Relaxed structures: Fm-3m Ni(110) on Pm-3m CsCl(110)

3 cells of Ni(110) on 1 of CsCl(110), with [1-1-2] along [001]; the film is strained by −3.7% and −3.7% in the plane and +4.0% along its normal. The learned potential PET-MAD placed the film on the substrate, for up to three pairs of terminations. DFT then relaxed up to 6 Å on each side of the interface, with the rest of the substrate held and the rest of the film rigid, and the same atoms of each slab alone.

The interface (Cl7Cs7Ni30), relaxed in r2SCAN+rVV10:
44
Lattice="4.0925 0 0 0 5.7877 0 0 0 44.8" pbc="T T F"
Cs 0.004 -0.001 6.692
Cl 2.047 2.89 6.713
Cl 2.044 0.001 9.559
Cs 0.008 2.9 9.58
Cs 0 0 12.491
Cl 2.046 2.894 12.491
Cl 2.046 0 15.385
Cs 0 2.894 15.385
Cs 0 0 18.279
Cl 2.046 2.894 18.279
Cl 2.049 0.002 21.123
Cs 4.089 2.895 21.229
Cs 0.012 5.78 23.972
Cl 2.046 2.893 24.359
Ni 1.337 1.91 26.666
Ni 2.674 3.83 26.653
Ni 4.05 5.765 26.805
Ni 3.372 1.917 27.906
Ni 0.637 3.824 27.904
Ni 2.005 5.762 27.904
Ni 1.324 1.899 29.148
Ni 2.685 3.84 29.146
Ni 4.051 5.763 29.196
Ni 3.364 1.91 30.444
Ni 0.645 3.828 30.443
Ni 2.004 5.763 30.452
Ni 1.321 1.905 31.701
Ni 2.687 3.833 31.701
Ni 4.05 5.763 31.7
Ni 3.368 1.904 32.966
Ni 0.64 3.833 32.966
Ni 2.004 5.763 32.966
Ni 1.322 1.904 34.242
Ni 2.686 3.833 34.242
Ni 4.05 5.763 34.242
Ni 3.368 1.904 35.518
Ni 0.64 3.833 35.518
Ni 2.004 5.763 35.518
Ni 1.322 1.904 36.794
Ni 2.686 3.833 36.794
Ni 4.05 5.763 36.794
Ni 3.368 1.904 38.07
Ni 0.64 3.833 38.07
Ni 2.004 5.763 38.07

The strained slab of Fm-3m Ni(110) alone (Ni30), relaxed in r2SCAN+rVV10:
30
Lattice="4.0925 0 0 0 5.7877 0 0 0 25.6" pbc="T T F"
Ni 1.322 1.903 7.122
Ni 2.686 3.832 7.122
Ni 4.05 5.762 7.122
Ni 3.368 1.903 8.321
Ni 0.64 3.832 8.321
Ni 2.004 5.762 8.321
Ni 1.322 1.903 9.63
Ni 2.686 3.832 9.63
Ni 4.05 5.762 9.63
Ni 3.368 1.903 10.898
Ni 0.64 3.832 10.897
Ni 2.004 5.762 10.897
Ni 1.322 1.903 12.167
Ni 2.686 3.832 12.167
Ni 4.05 5.762 12.167
Ni 3.368 1.903 13.438
Ni 0.64 3.832 13.438
Ni 2.004 5.762 13.438
Ni 1.322 1.903 14.714
Ni 2.686 3.832 14.714
Ni 4.05 5.762 14.714
Ni 3.368 1.903 15.99
Ni 0.64 3.832 15.99
Ni 2.004 5.762 15.99
Ni 1.322 1.903 17.266
Ni 2.686 3.832 17.266
Ni 4.05 5.762 17.266
Ni 3.368 1.903 18.542
Ni 0.64 3.832 18.542
Ni 2.004 5.762 18.542
